Relaxed surfaces of Ba6Hf3O14 (C2/c)

Miller indices refer to the conventional cell with roughly a = 41.2 Å, b = 4.2 Å, c = 8.4 Å, beta = 95.8°. A slab's termination, or an adsorbate's site, needn't be the most stable one. Unless it was free, the lattice is the bulk crystal's, which may come from another functional.

A (100) slab (12 Ba, 6 Hf and 28 O atoms), relaxed in r2SCAN+rVV10:
46
Lattice="4.1836 0 0 0 8.3564 0 0 0 33.5015" pbc="T T F"
Ba 3.732 0.153 7.95
Ba 0.451 4.331 7.95
O 1.531 1.769 7.999
O 2.652 2.716 8.001
O 2.653 5.947 7.999
O 1.532 6.895 8.001
O 4.076 0.151 10.502
O 0.108 4.329 10.502
Ba 2.092 2.241 10.639
Ba 2.091 6.419 10.639
O 2.07 0.15 12.6
Hf 4.17 0.151 12.571
O 0 2.24 12.598
Hf 0.014 4.33 12.571
O 2.114 4.329 12.6
O 0 6.419 12.598
O 4.166 0.152 14.672
Ba 2.092 2.241 14.689
O 0.018 4.33 14.672
Ba 2.092 6.42 14.689
Hf 0 0.153 16.751
O 2.092 0.153 16.751
O 0 2.242 16.751
Hf 0 4.331 16.751
O 2.092 4.331 16.751
O 0 6.42 16.751
O 0.018 0.154 18.83
Ba 2.092 2.243 18.812
O 4.166 4.332 18.83
Ba 2.092 6.421 18.812
Hf 0.014 0.154 20.93
O 2.114 0.156 20.902
O 0 2.244 20.903
O 2.07 4.334 20.902
Hf 4.17 4.333 20.93
O 0 6.422 20.903
Ba 2.092 2.243 22.863
Ba 2.091 6.421 22.863
O 0.108 0.155 23
O 4.076 4.333 23
O 2.652 1.768 25.501
O 1.531 2.715 25.502
O 1.532 5.946 25.501
O 2.653 6.893 25.502
Ba 0.451 0.153 25.552
Ba 3.732 4.332 25.552

A (11-2) slab (48 Ba, 24 Hf and 112 O atoms), relaxed in r2SCAN+rVV10 with the first 76 atoms held:
184
Lattice="11.8254 0 0 -2.9023 20.4059 0 0 0 27.6473" pbc="T T F"
Ba 6.193 8.866 12.035
Ba 9.203 11.57 12.081
Hf 5.905 0.016 12.346
Hf 11.818 0.016 12.346
Ba 2.949 2.078 12.34
O 5.915 2.094 12.33
Ba 8.861 2.078 12.34
Hf -0.015 4.199 12.342
Hf 5.912 4.199 12.327
Ba 2.946 6.132 12.329
Ba 8.862 6.132 12.326
O 5.965 6.261 12.271
O 3.644 8.83 12.275
O 6.719 11.636 12.308
O 8.974 14.176 12.302
Hf 8.923 16.239 12.35
O 8.926 18.343 12.341
O -0.018 2.094 12.35
O -0.066 6.261 12.389
O 2.189 8.802 12.383
O 5.264 11.607 12.416
O 2.943 14.176 12.42
Ba 0.046 14.305 12.365
Ba 5.962 14.305 12.362
Hf 2.996 16.239 12.364
O 2.992 18.343 12.361
Ba 0.047 18.359 12.351
Ba 5.959 18.359 12.351
Ba -0.295 8.867 12.61
Ba 2.715 11.572 12.656
O 8.814 8.832 13.017
O -0.016 11.638 13.128
O 1.469 0.02 13.824
O 4.425 0.02 13.824
O 7.381 0.02 13.824
O 10.338 0.02 13.824
O 1.469 4.177 13.813
O 4.437 4.177 13.8
O 7.381 4.177 13.813
O 10.325 4.177 13.825
O -1.434 16.268 13.835
O 1.511 16.268 13.847
O 4.479 16.268 13.835
O 7.448 16.268 13.823
O 5.963 8.807 14.519
O 8.959 11.613 14.63
Ba 3.233 8.873 14.991
Ba 6.243 11.578 15.038
O 3.005 6.269 15.227
O 0.684 8.838 15.232
Hf 2.945 0.024 15.302
Hf 8.858 0.024 15.302
Ba -0.012 2.086 15.296
O 2.955 2.102 15.286
Ba 5.901 2.086 15.296
O 8.847 2.102 15.307
Hf 2.952 4.206 15.283
Hf 8.85 4.206 15.298
Ba -0.014 6.14 15.286
Ba 5.901 6.14 15.283
O 8.799 6.269 15.345
O -0.771 8.81 15.34
O 3.758 11.643 15.264
O 6.014 14.184 15.259
Ba 3.002 14.313 15.318
Ba 8.911 14.313 15.321
Hf 0.035 16.247 15.321
Hf 5.963 16.247 15.306
O 0.032 18.351 15.318
Ba 2.999 18.367 15.307
O 5.966 18.351 15.297
Ba 8.912 18.367 15.307
O 2.304 11.615 15.372
O -0.017 14.184 15.377
Ba 8.57 8.875 15.566
Ba -0.245 11.58 15.612
Ba 5.479 1.877 7.785
O 1.311 20.221 7.951
O 4.576 4.26 8.124
O 7.389 16.181 8.099
O 7.238 0.036 8.155
O -1.482 16.161 8.157
O 1.241 4.172 8.287
O 0.074 8.851 8.468
O 3.079 11.573 8.65
O 9.085 5.856 8.799
O 9.143 2.128 9.023
Ba 9.182 8.928 9.024
Ba 8.853 14.263 8.951
Ba 0.367 11.59 9.146
Ba 8.923 18.094 9.199
Hf 2.97 4.184 9.287
Ba 0.141 6.133 9.289
O 9.724 11.582 9.295
Ba 2.977 18.545 9.3
Hf 8.667 0.049 9.441
O 2.931 2.02 9.409
Ba 5.659 6.147 9.36
O 6.646 8.817 9.352
O 8.266 11.515 9.4
O 5.956 18.384 9.402
Ba 0.182 2.169 9.498
Hf 8.884 4.068 9.519
O 5.189 8.829 9.482
O 0.363 14.194 9.461
Hf -0.099 16.201 9.487
Hf 6.09 16.243 9.491
O -0.006 18.284 9.506
Hf 0.185 20.385 9.507
O 2.884 6.29 9.627
Ba 2.687 8.839 9.621
Ba 5.72 11.511 9.58
O 5.763 14.197 9.587
Ba 3.019 14.187 9.682
O -0.062 8.911 9.948
O 2.98 11.57 10.124
O 1.362 -0.002 10.729
O 10.353 0.089 10.793
O 7.443 4.218 10.797
O 10.347 4.151 10.796
O 1.605 16.288 10.813
O 4.385 16.308 10.794
O 7.423 16.292 10.926
O 1.527 20.308 10.914
O 7.468 0.014 10.979
O 1.466 4.104 10.988
O 4.369 4.236 10.987
O -1.388 16.215 10.961
O 8.948 8.751 11.551
O 0.107 11.614 11.672
O 5.84 8.811 15.979
O 8.823 11.698 16.095
O 1.427 0.046 16.658
O 7.256 4.167 16.656
O 10.335 4.319 16.74
O 1.567 16.371 16.677
O 4.441 16.368 16.658
O 7.519 20.267 16.66
O 7.325 0.059 16.791
O 4.378 4.094 16.834
O 7.436 16.247 16.833
O 4.395 0.048 16.862
O 1.575 4.141 16.858
O -1.421 16.197 16.913
O 3.016 8.874 17.528
O 5.999 11.513 17.696
Ba 2.98 6.244 17.979
O 0.318 6.312 17.98
Ba 3.267 11.59 18.027
Hf 5.9 0.118 18.068
Hf -0.138 4.278 18.129
Ba 0.242 8.914 18.069
O 3.04 14.214 18.05
Hf 8.883 16.266 18.114
Ba 2.735 1.979 18.161
Hf 6.088 4.124 18.223
O 9.51 8.899 18.22
O 0.776 11.605 18.165
O -0.011 2.199 18.285
O 5.665 6.111 18.309
O 8.055 8.833 18.339
O -0.681 11.62 18.301
Ba 0.321 14.274 18.33
Hf 11.739 0.057 18.402
Ba 5.803 14.31 18.361
Hf 3.024 16.286 18.396
Ba 0.037 18.367 18.417
Ba 5.95 18.438 18.37
Ba 8.858 6.14 18.536
Ba 5.605 8.832 18.516
O 8.862 18.197 18.519
O 2.989 18.622 18.547
O 5.605 2.036 18.629
Ba 8.601 11.531 18.625
O 8.662 14.439 18.796
O 2.912 8.884 19.002
O 5.858 11.565 19.175
O 1.665 0.028 19.347
O 1.32 16.258 19.409
O 4.743 16.291 19.378
O 10.099 0.049 19.503
O 7.53 4.168 19.51
O 10.593 4.529 19.701
Ba 9.342 2.404 19.965

A (001) slab (24 Ba, 12 Hf and 56 O atoms), relaxed in r2SCAN+rVV10 with the first 44 atoms held:
92
Lattice="4.1836 0 0 2.0918 20.5049 0 0 0 31.8206" pbc="T T F"
O 3.658 12.393 12.169
O 4.267 7.035 12.313
O 2.109 4.957 12.519
Hf 4.194 4.983 12.517
O 4.198 2.889 12.723
O 2.092 0.82 12.927
Hf 4.184 0.82 12.927
O 2.077 19.256 13.131
Hf 2.081 17.162 13.337
O 4.166 17.188 13.335
O 2.008 15.11 13.541
O 2.617 9.753 13.685
Ba 1.685 12.517 13.796
Ba 2.09 7.112 14.408
O 4.184 5.163 14.598
O 1.511 9.817 14.635
Ba 2.092 3.077 14.804
O 4.184 1.025 15.006
Ba 4.184 19.478 15.208
O 3.603 12.738 15.377
O 2.092 17.393 15.414
Ba 4.182 15.443 15.605
Ba 3.777 10.038 16.216
O 4.709 12.803 16.327
O 4.1 7.445 16.471
O 2.074 5.367 16.677
Hf 4.173 5.393 16.675
O 4.169 3.299 16.881
O 2.092 1.23 17.085
Hf 4.184 1.23 17.085
O 2.107 19.666 17.289
Hf 2.102 17.572 17.495
O 4.201 17.598 17.493
O 2.175 15.52 17.699
O 1.567 10.163 17.843
Ba 2.498 12.927 17.954
Ba 2.094 7.522 18.566
O 4.183 5.573 18.756
O 2.672 10.227 18.793
Ba 2.092 3.488 18.962
O 4.184 1.435 19.164
Ba 4.184 19.888 19.366
O 4.764 13.148 19.535
O 2.092 17.803 19.572
Ba 3.769 9.065 7.859
O 4.074 11.433 7.918
O 2.084 4.519 8.427
O 4.174 6.562 8.379
Hf 4.176 4.542 8.489
O 4.175 2.461 8.572
O 2.085 0.433 8.856
Hf 4.178 0.426 8.882
Ba 1.987 12.295 9.007
O 2.079 18.894 8.965
O 4.164 16.854 9.23
O 1.569 9.229 9.331
Hf 2.068 16.818 9.297
O 2.078 14.836 9.558
Ba 2.073 6.694 10.207
O 2.632 9.409 10.306
O 4.183 4.66 10.45
Ba 2.09 2.659 10.611
O 4.18 0.623 10.837
Ba 4.173 19.058 11.022
O 2.074 17.091 11.244
O 4.769 12.335 11.265
Ba 4.134 14.97 11.355
Ba 4.534 9.67 11.94
Ba 4.22 15.821 19.833
Ba 4.547 10.521 20.416
O 3.682 13.152 20.485
O 4.302 7.873 20.667
O 2.138 5.768 20.839
Hf 4.229 5.812 20.866
O 4.223 3.726 21.039
O 2.104 1.675 21.248
Hf 4.194 1.654 21.268
O 2.097 20.112 21.439
O 4.182 18.091 21.633
Hf 2.093 18.003 21.674
O 2.058 15.985 21.921
O 2.508 10.418 22.071
Ba 2.047 13.262 22.623
Ba 2.192 7.84 22.652
O 4.227 5.997 22.908
O 1.396 10.425 22.938
Ba 2.114 3.851 22.969
O 4.192 1.889 23.295
Ba 4.19 20.304 23.361
O 4.115 14.075 23.712
O 2.094 18.323 23.712
Ba 4.173 16.433 23.855

A (11-1) slab (36 Ba, 18 Hf and 84 O atoms), relaxed in r2SCAN+rVV10 with the first 52 atoms held:
138
Lattice="9.3452 0 0 -2.7361 20.4289 0 0 0 27.9873" pbc="T T F"
Ba 8.403 6.42 12.065
O 3.731 4.463 12.161
Ba 8.404 2.37 12.26
O 3.731 0.311 12.358
Ba 5.782 9.179 12.509
O 6.369 11.949 12.477
Ba 5.668 18.68 12.456
O -0.767 9.148 12.614
Ba 5.67 14.63 12.647
O 0.995 16.587 12.555
O 5.638 6.59 12.922
O 5.023 11.947 13.041
O 0.919 4.508 13.11
Hf 5.604 4.533 13.084
O 5.606 2.431 13.181
O 0.927 0.355 13.292
Hf 5.599 0.355 13.292
O 2.857 18.708 13.404
O 3.44 9.192 13.544
O -1.801 16.631 13.474
Hf 2.859 16.606 13.5
O 2.825 14.549 13.663
Ba 2.792 6.509 13.937
O 7.467 4.552 14.029
O -0.116 11.991 13.971
Ba 2.795 2.459 14.129
O 2.094 9.19 14.107
Ba 2.681 11.96 14.075
O 7.467 0.399 14.226
Ba 0.059 18.769 14.324
O 4.731 16.676 14.424
Ba 0.059 14.719 14.519
O 4.671 4.596 14.948
O -0.046 6.686 14.939
O 6.35 9.229 14.939
Hf -0.015 4.622 14.971
O -0.016 2.521 15.075
Ba -0.191 9.302 15.104
Hf -0.01 0.444 15.161
O 4.663 0.444 15.161
Ba 6.781 12.015 15.217
O 6.606 18.796 15.246
O 0.24 12.087 15.383
O 6.636 14.631 15.382
O 1.919 16.721 15.374
Hf 6.604 16.694 15.35
Ba 6.53 6.597 15.802
O 1.858 4.641 15.897
Ba 6.531 2.548 15.997
O 1.858 0.488 16.095
O 4.496 12.127 16.214
Ba 3.795 18.857 16.193
O 6.147 16.288 8.194
O 5.655 4.277 8.646
Ba 1.032 2.335 8.823
O -1.021 11.667 8.79
O 5.6 0.117 8.9
Ba 7.498 8.992 8.851
Ba -1.767 14.364 8.938
Ba -1.711 18.456 8.912
O 7.752 2.224 9.315
O 6.944 11.738 9.327
O 2.717 4.208 9.432
O 2.613 0.221 9.53
Hf 7.375 4.43 9.489
O 7.401 6.448 9.475
O 4.797 18.512 9.624
Hf 7.345 0.222 9.666
Hf 4.993 16.449 9.748
O -0.029 16.467 9.713
O 5.291 9.049 9.771
Ba 4.543 6.227 9.93
Ba 4.578 2.339 10.024
O 4.596 14.435 10.005
O 1.818 11.823 10.196
Ba 4.56 11.76 10.201
O -0.017 4.33 10.337
O 0.011 0.116 10.41
O 3.994 9.065 10.415
Ba 1.868 18.767 10.445
Ba 2.003 14.539 10.879
O 6.559 16.495 10.901
Hf 1.857 4.535 11.172
O -1.028 9.063 11.174
O 6.619 4.321 11.301
Hf 1.878 0.3 11.385
O 1.77 2.349 11.384
O 1.868 6.585 11.4
Ba 1.756 9.123 11.374
Ba -0.655 11.822 11.396
O 6.648 0.271 11.501
O -0.869 18.602 11.517
O 2.192 11.927 11.62
Hf -0.789 16.51 11.585
O 3.686 16.565 11.588
O -0.826 14.431 11.652
Ba 3.914 9.388 16.27
O 6.741 9.259 16.361
Ba 3.831 14.782 16.396
O -0.924 16.779 16.478
O 3.955 6.807 16.719
Hf 3.696 4.642 16.841
O 3.684 2.614 16.886
O 3.203 12.114 16.916
O 8.457 4.691 17.032
O 5.523 16.901 17.103
O 0.923 18.834 17.148
Hf 3.666 0.5 17.152
O 8.452 0.604 17.167
O 1.531 9.363 17.236
Hf 1.152 16.783 17.164
O 0.845 14.774 17.403
Ba 1.052 6.73 17.564
O 5.64 4.632 17.791
Ba 0.767 12.091 17.793
O 5.677 0.64 17.873
Ba 1.168 2.589 17.929
O 0.227 9.332 17.886
O 7.352 12.015 17.856
O 2.918 16.893 18.11
Ba -1.73 18.938 18.101
Ba -1.777 14.853 18.246
Hf 7.357 4.55 18.636
O 2.737 5.111 18.571
O 2.479 0.624 18.704
O 4.77 9.441 18.677
Hf 7.346 0.595 18.763
Ba 7.352 9.412 18.904
O 4.885 14.795 18.886
Ba 4.99 12.173 19.015
Hf 4.913 16.829 18.958
O 7.756 2.613 19.237
O 4.882 19.113 19.158
O 7.341 6.377 19.305
Ba 4.578 6.862 19.301
O -1.591 12.138 19.284
O 6.77 16.872 19.544
O 5.067 9.559 20.121

A (11-3) slab (60 Ba, 30 Hf and 140 O atoms), relaxed in r2SCAN+rVV10 with the first 102 atoms held:
230
Lattice="15.0782 0 0 -2.8566 20.4124 0 0 0 29.4969" pbc="T T F"
O 10.829 8.663 12.167
Ba 13.573 8.696 12.3
Ba -1.125 14.137 12.279
O 6.415 16.095 12.326
Ba -1.124 18.19 12.379
O 6.415 20.251 12.431
Ba 1.732 1.9 12.483
O 9.271 3.995 12.536
Ba 1.729 5.953 12.585
O 0.976 8.624 12.564
O 2.423 8.649 12.744
O -1.334 11.45 12.941
O 1.704 13.992 12.898
Hf 1.766 16.055 12.91
O 9.328 16.081 12.895
Ba 4.97 8.678 13.009
Ba 1.436 11.383 13.011
O 1.762 18.158 12.966
Hf 1.775 20.237 13.01
O 9.314 20.237 13.01
O 4.643 1.902 13.054
Hf 4.64 4.006 13.11
O 12.156 3.98 13.125
O 4.701 6.069 13.122
O 7.74 8.611 13.079
O 3.982 11.412 13.276
Ba 4.676 14.108 13.435
O 5.43 11.437 13.456
O 12.213 16.066 13.484
Ba 4.674 18.16 13.538
Ba 7.53 1.871 13.641
O 12.213 20.222 13.589
O -0.009 3.966 13.694
Ba 7.531 5.924 13.741
Ba 7.911 11.365 13.72
O 10.655 11.398 13.853
O 7.642 13.965 13.964
Hf 7.581 16.026 14.058
O 0.019 16.051 14.074
O 7.585 18.129 14.108
O 10.417 1.873 14.23
O 0.033 20.207 14.169
Hf 7.573 20.207 14.169
O 2.904 3.951 14.264
Hf 10.42 3.976 14.28
O 10.36 6.037 14.374
O 7.347 8.604 14.485
Ba 10.091 8.637 14.618
Ba 10.471 14.078 14.597
O 2.932 16.036 14.643
Ba 10.472 18.131 14.696
O 2.932 20.193 14.748
Ba 13.328 1.842 14.8
O 5.789 3.936 14.853
Ba 13.325 5.894 14.903
O 12.571 8.566 14.882
O -1.059 8.59 15.062
O -1.778 13.933 15.216
Hf -1.716 15.996 15.228
O 5.846 16.022 15.213
Ba 1.487 8.619 15.327
Ba 13.032 11.324 15.329
O 10.262 11.391 15.258
O -1.72 18.1 15.283
Hf -1.708 20.178 15.328
O 5.831 20.178 15.328
O 1.161 1.844 15.372
Hf 1.157 3.947 15.428
O 8.673 3.921 15.442
O 1.219 6.01 15.44
O 4.258 8.552 15.397
O 0.5 11.354 15.594
O 1.948 11.378 15.774
Ba 1.194 14.049 15.753
O 8.73 16.007 15.802
Ba 1.191 18.102 15.855
O 8.73 20.163 15.907
Ba 4.048 1.812 15.959
O 11.587 3.907 16.012
Ba 4.428 11.306 16.038
Ba 4.048 5.865 16.059
O 7.172 11.339 16.171
O 4.159 13.906 16.282
Hf 4.099 15.967 16.376
O 11.615 15.993 16.391
O 4.102 18.071 16.426
O 6.934 1.814 16.547
Hf 4.09 20.149 16.487
O 11.629 20.149 16.487
Hf 6.938 3.918 16.598
O 14.5 3.892 16.582
O 6.878 5.978 16.692
O 3.865 8.546 16.802
Ba 6.608 8.578 16.936
Ba 6.988 14.02 16.914
O -0.55 15.978 16.961
Ba 6.989 18.073 17.014
Ba 9.846 1.783 17.118
O -0.55 20.134 17.066
O 2.306 3.878 17.171
Ba 9.843 5.836 17.22
O 9.089 8.507 17.199
O 0.558 4.192 8.259
O -0.063 8.909 8.412
O 3.841 4.269 8.579
O -0.03 14.561 8.93
O -0.228 18.244 9.03
Ba 14.353 2.204 9.145
Ba -0.121 11.386 9.058
O 2.516 11.561 9.113
O 2.252 1.674 9.233
Ba -0.639 6.18 9.173
O 6.803 4.162 9.274
O 3.689 20.368 9.28
Ba 5.132 2.297 9.54
Hf 2.126 4.199 9.476
Hf -0.611 16.286 9.56
Hf -0.632 20.211 9.684
O -0.537 8.987 9.821
O 7.275 16.102 9.78
O 1.948 6.171 9.93
Ba 5.063 5.948 9.975
Ba 2.071 8.705 9.981
Ba 2.397 14.112 10.132
Ba 2.494 18.33 10.142
O 12.783 4.07 10.236
O 12.552 0.056 10.265
O 4.51 8.738 10.268
O 5.955 8.786 10.439
O 2.099 11.525 10.533
O 5.03 14.159 10.503
O 5.289 18.262 10.527
Ba 4.999 11.374 10.572
O -2.235 16.138 10.616
Hf 5.538 16.15 10.605
O 8.394 1.96 10.657
Ba 8.453 8.662 10.685
O 11.23 8.684 10.733
O -2.261 20.169 10.667
Hf 5.019 20.384 10.686
Hf 7.953 4.061 10.803
O 8.487 6.028 10.858
O 0.605 3.803 10.961
O 7.462 11.52 10.97
O 8.908 11.421 11.09
Ba 8.204 14.075 11.106
O 0.571 16.228 11.108
Ba 8.172 18.327 11.191
O 0.633 20.153 11.164
Ba 11.067 1.946 11.442
O 3.466 3.976 11.374
Ba 11.299 11.389 11.494
O -1.029 11.593 11.489
Ba 11.019 5.973 11.55
O 10.968 14.097 11.61
O 3.408 16.189 11.566
O 10.934 18.116 11.729
Hf 10.947 20.253 11.778
O 13.917 1.9 11.926
Hf 13.915 4.037 11.939
Hf 11.124 16.1 11.881
O 13.899 6.12 12.03
O 3.567 20.211 11.991
O 6.454 4.001 12.062
O 2.314 15.967 17.295
O 9.738 13.849 17.515
O 9.781 18.006 17.522
O 10.515 8.468 17.556
O 6.741 11.315 17.569
Hf 9.928 15.923 17.556
O 12.856 1.835 17.736
Hf 12.616 3.85 17.669
Ba 9.608 11.292 17.712
Hf 9.856 20.064 17.742
O 2.419 20.24 17.746
O 5.177 3.971 17.837
O 13.046 5.888 17.777
O 0.784 8.489 17.788
Ba 13.081 8.645 17.764
O 12.155 11.155 17.776
O -1.489 11.265 18.01
O 5.384 20.121 18.078
O 8.161 3.805 18.216
Ba 0.535 5.914 18.186
Ba 12.976 14.051 18.241
O 5.134 15.994 18.202
Ba 0.942 11.32 18.418
O 0.81 13.784 18.361
O 8.013 15.949 18.481
Ba 0.384 1.235 18.596
O 3.659 11.084 18.587
Ba -2.222 17.816 18.628
Hf 3.466 3.748 18.726
O 0.799 18.039 18.672
Hf 0.494 20.002 18.731
O 10.983 3.908 18.808
Hf 0.728 15.847 18.825
O 8.114 19.962 18.836
Ba 3.529 13.941 19.147
O 3.535 1.813 19.156
O 0.366 8.436 19.204
Ba 3.091 8.544 19.302
O 11.018 19.815 19.312
O 10.781 15.919 19.362
Ba 3.502 17.917 19.351
O 3.044 5.498 19.475
O 5.516 8.451 19.512
Ba 6.435 1.69 19.675
Ba 6.499 5.856 19.686
O 6.952 8.5 19.709
O -1.039 15.757 19.661
O 9.116 5.923 19.831
O 6.277 13.875 19.759
Hf 6.638 15.895 19.849
O -1.063 19.99 19.818
Hf 6.229 20.076 19.842
O 9.237 1.744 19.926
Hf 9.133 3.834 19.937
O 3.262 11.121 20.019
Ba 6.066 11.238 19.974
O 6.421 17.983 19.977
Ba 9.369 8.551 20.052
O 2.246 15.808 20.097
O 8.598 11.172 20.202
O 10.078 11.136 20.295
Ba 9.328 13.891 20.378
Ba 9.343 17.942 20.357
O 4.465 20.037 20.678
O 7.399 3.849 20.85
O 8.001 15.818 21.24

A (31-3) slab (60 Ba, 30 Hf and 140 O atoms), relaxed in r2SCAN+rVV10 with the first 85 atoms held:
230
Lattice="15.0782 0 0 -6.3389 20.4853 0 0 0 27.3654" pbc="T T F"
Hf 1.157 4.982 11.568
O 8.673 4.958 11.585
O -0.55 17.109 11.73
O 1.161 2.886 11.751
Hf 1.149 0.816 11.942
O 8.688 0.816 11.942
Ba 6.988 15.158 11.905
Ba 4.048 6.959 11.978
O -5.202 19.231 12.133
O 11.587 5.008 12.153
Ba 4.048 2.921 12.338
Hf -5.199 17.135 12.316
O 2.363 17.16 12.298
O 3.865 9.707 12.413
O 11.587 0.867 12.519
Ba 6.608 9.754 12.542
O 9.818 15.084 12.537
O 6.878 7.143 12.594
O -0.578 5.058 12.721
Hf 6.938 5.085 12.734
Ba -2.291 19.298 12.701
O 9.089 9.713 12.812
O 6.934 2.989 12.922
Ba 9.549 12.505 12.945
O 6.779 12.563 12.867
O 5.248 17.211 12.885
O 10.537 9.758 12.988
Hf 6.947 0.918 13.097
O 14.486 0.918 13.097
Ba 9.843 7.062 13.135
Ba -2.288 15.26 13.058
Ba -1.995 9.817 13.248
O -2.982 12.564 13.205
O 2.306 5.11 13.308
O 0.775 9.758 13.326
O 0.62 19.332 13.271
O -1.535 12.608 13.381
Ba 9.846 3.023 13.492
Hf 0.617 17.236 13.459
O 8.133 17.263 13.472
O 0.677 15.178 13.599
O 2.307 0.969 13.674
O 12.815 7.237 13.656
Ba 0.946 12.567 13.651
O 3.69 12.615 13.78
O 5.191 5.162 13.895
Hf 12.753 5.186 13.877
Ba 3.507 19.4 13.856
O -4.032 17.313 14.04
O 12.757 3.09 14.06
Ba 3.506 15.362 14.215
O 5.206 1.02 14.251
Hf 12.745 1.02 14.251
Ba 0.566 7.163 14.288
O 6.393 19.435 14.442
O 8.105 5.212 14.463
Ba 0.565 3.125 14.647
Hf 6.397 17.339 14.625
O -1.119 17.364 14.608
O 0.382 9.911 14.723
O 8.105 1.071 14.829
O 6.336 15.288 14.846
O 3.395 7.347 14.904
Ba 3.126 9.958 14.852
Hf 3.456 5.289 15.043
O 11.018 5.262 15.031
Ba -5.773 19.502 15.01
O 5.607 9.917 15.122
O 3.452 3.194 15.231
O 3.297 12.767 15.177
O 1.766 17.415 15.195
O 7.054 9.962 15.298
Ba 6.067 12.709 15.254
Hf 3.464 1.122 15.406
O 11.003 1.122 15.406
Ba 6.361 7.266 15.445
Ba 9.307 15.464 15.367
O 8.614 12.768 15.514
O -1.176 5.314 15.618
O -2.707 9.962 15.636
Ba 9.601 10.021 15.558
O -2.862 19.536 15.581
O 10.061 12.812 15.69
Hf -2.866 17.44 15.769
O 4.65 17.467 15.782
O -0.619 6.043 7.46
O 14.152 2.413 7.903
Ba -1.459 9.213 7.915
O -1.028 11.464 8.055
O 7.649 19.061 8.083
O 3.144 0.522 8.211
O 0.988 9.238 8.224
Ba 1.32 11.859 8.209
Hf -1.239 4.451 8.311
O 6.306 4.737 8.263
O 7.444 15.329 8.332
Ba 4.312 19.027 8.309
O 2.434 9.377 8.39
O 7.736 9.451 8.524
Hf 13.863 0.552 8.636
Ba 1.745 6.724 8.586
Ba 4.96 9.333 8.642
O 3.922 12.397 8.56
Ba 4.765 14.925 8.556
O -3.259 16.771 8.556
O 6.366 0.498 8.653
O 5.38 12.293 8.747
O 9.215 4.786 8.772
Hf 7.583 17.156 8.938
Ba 1.9 2.527 9.021
Ba 7.853 12.11 9.007
O 10.501 12.08 9.022
O 9.375 0.373 9.089
O 4.395 6.823 9.122
O 0.022 16.768 9.069
Ba 7.696 2.638 9.153
Ba -4.312 18.996 9.197
O 12.259 4.812 9.347
O 3.23 16.931 9.315
Hf 4.773 4.79 9.393
Ba 7.647 6.6 9.361
O 4.497 2.756 9.53
O 12.245 0.536 9.612
Hf 4.649 0.631 9.551
Ba -4.455 14.928 9.659
O -0.04 4.609 9.827
O 7.306 9.617 9.939
Hf -1.758 16.906 9.881
O 5.942 17.229 9.898
O -1.815 19.033 9.955
O 0.016 0.626 10.101
O 2.738 4.819 10.23
Ba 10.006 9.485 10.244
Ba -2.043 12.248 10.25
Ba 0.98 19.092 10.166
Hf 10.348 4.872 10.321
O -2.566 9.453 10.359
O 10.133 12.257 10.444
O -1.911 14.857 10.415
O 8.784 17.025 10.448
O 10.393 6.98 10.474
O -1.122 9.439 10.601
O 10.485 2.8 10.692
O 0.482 12.348 10.742
Ba 0.991 15.167 10.669
Hf 10.311 0.791 10.783
O 2.843 0.766 10.887
Ba -1.929 6.846 10.922
Ba 1.447 9.617 10.951
O 4.246 9.571 11.006
O 1.918 12.392 10.979
O 4.209 19.138 10.988
O 5.655 5.002 11.113
O 4.437 15.02 11.115
O 1.17 7.01 11.232
Hf 4.024 17.093 11.154
Ba 4.378 12.361 11.309
O -3.484 17.056 11.29
Ba 13.185 2.874 11.362
O 7.136 12.47 11.444
O 5.682 0.757 11.464
Ba 6.886 19.245 11.764
Ba 6.49 3.171 15.573
O 14.076 1.132 15.848
Ba 0.195 19.523 15.964
O 1.727 5.287 16.085
O 9.104 7.418 16.092
O -2.717 15.452 16.075
Hf 9.342 5.338 16.163
O 0.246 12.768 16.179
O 7.741 17.502 16.229
O 9.19 3.287 16.345
Ba -2.569 12.779 16.266
Ba 0.146 15.53 16.429
Hf 9.384 1.135 16.576
Ba 12.273 7.222 16.701
O 2.866 19.622 16.732
O 1.884 1.202 16.755
O 4.541 5.406 16.933
O 2.832 15.417 16.891
O 0.049 7.541 16.997
O 11.961 10.003 17.053
Ba -0.391 10.122 17.111
Hf 2.967 17.49 17.055
O -4.445 17.675 17.068
O 4.619 1.389 17.235
Ba 12.272 3.362 17.243
O 7.423 5.227 17.344
O 2.078 10.171 17.406
O 0.114 3.292 17.487
Hf -0.038 5.502 17.494
O -1.662 17.928 17.504
Hf -0.197 1.244 17.611
O 3.521 10.167 17.607
Ba 2.603 12.914 17.594
O -0.122 12.961 17.585
O 7.47 1.472 17.723
Ba 2.606 7.547 17.728
O 8.591 10.144 17.909
O 5.135 12.914 17.866
O 6.585 12.953 17.946
Ba 5.749 15.734 17.91
Ba 2.635 3.549 17.965
O 10.137 5.5 18.005
O 1.08 17.585 18.039
Hf 8.607 17.637 17.974
O -6.054 19.746 18.048
Ba 5.991 10.374 18.06
O 9.042 15.675 18.171
Ba -3.5 19.772 18.243
O 10.297 1.591 18.287
O 13.275 5.556 18.294
Hf 5.836 5.372 18.375
Ba 9.133 12.831 18.371
O -3.583 13.344 18.449
Ba 5.466 19.714 18.502
O 4.113 17.526 18.608
O 13.31 1.38 18.66
Hf 5.853 1.498 18.691
Ba 8.741 7.696 18.683
O 1.488 5.61 18.801
Ba -3.33 15.686 18.802
O 6.074 7.228 18.852
Ba 9.015 3.453 19.023
O 7.044 17.711 19.062
Hf -0.486 18.143 19.061
O 5.745 3.478 19.258
O 8.283 10.259 19.338
O -0.809 20.171 19.455
O -1.342 16.876 20.119
